Relaxed point defects in S3Ca4Sb2Mg2 (P-3m1)

Each is one defect in a periodic cell, named by the atoms that it adds and removes. Nearby atoms may have rearranged, and its site needn't be the most stable one. Unless it was free, the lattice is the bulk crystal's, which may come from another functional.

One S vacancy (Ca28Mg14S20Sb14), relaxed in r2SCAN+rVV10:
76
Lattice="-8.6609 -7.5006 0 19.4871 3.7503 0 8.6609 7.5006 17.1065" pbc="T T T"
S 0.004 0.003 0.022
S 4.325 0.002 0.022
S 12.992 -0.006 0.022
Ca -4.285 -4.975 1.533
Ca 0 -5 1.543
Ca 2.164 -1.302 1.533
Ca 6.492 -1.256 1.54
Ca 10.781 -1.223 1.533
Ca 12.998 2.5 1.54
Ca 17.319 2.507 1.54
S -0.015 -2.517 3.084
S 4.34 -2.52 3.085
S 8.639 -2.498 3.085
S 6.518 1.245 3.084
S 10.819 1.272 3.084
S 15.169 1.268 3.085
Ca -2.165 -3.759 4.621
Ca 2.158 -3.746 4.621
Ca 4.377 -0.028 4.628
Ca 8.668 0.004 4.621
Ca 12.993 0.055 4.628
Ca 19.439 3.724 4.628
Ca 15.157 3.75 4.622
Sb 10.833 -1.253 6.542
Sb 2.164 -1.243 6.542
Sb 4.325 2.496 6.542
Sb 6.505 -1.253 6.572
Sb 8.661 2.5 6.568
Sb 12.989 2.51 6.572
Sb 17.314 2.494 6.572
Mg 0.007 -2.498 7.617
Mg 10.825 1.243 7.617
Mg 15.15 1.239 7.62
Mg 2.165 1.25 7.605
Mg 6.49 1.254 7.617
Mg 12.985 5.012 7.62
Mg 17.335 5 7.62
Mg 6.5 -1.25 9.5
Mg 2.163 -1.249 9.49
Mg 4.331 2.498 9.49
Mg 8.661 2.5 9.497
Mg 12.99 2.504 9.5
Mg 17.319 2.497 9.5
Mg 19.489 6.252 9.49
Sb 2.165 1.25 10.547
Sb 10.826 1.249 10.555
Sb 15.154 1.246 10.554
Sb 6.495 1.251 10.555
Sb 8.662 5.001 10.555
Sb 12.989 5.004 10.554
Sb 17.326 5 10.554
Ca 0.005 0.002 12.49
Ca 4.327 0.003 12.49
Ca 6.495 3.749 12.489
Ca 10.826 3.752 12.489
Ca 15.157 3.75 12.485
Ca 17.323 7.5 12.489
Ca 21.651 7.495 12.49
S 4.329 2.499 14.032
S 8.661 2.5 14.027
S 12.991 2.499 14.026
S 17.323 2.501 14.026
S 19.489 6.25 14.032
S 10.826 6.253 14.032
S 15.155 6.251 14.026
Ca 6.494 1.248 15.564
Ca 2.165 1.25 15.59
Ca 8.66 5.003 15.564
Ca 12.995 5.002 15.563
Ca 17.321 4.997 15.563
Ca 19.49 8.751 15.564
Ca 23.815 8.753 15.563
S 10.827 3.749 17.103
S 6.496 3.751 17.103
S 15.157 3.75 17.099
S 17.32 7.501 17.103
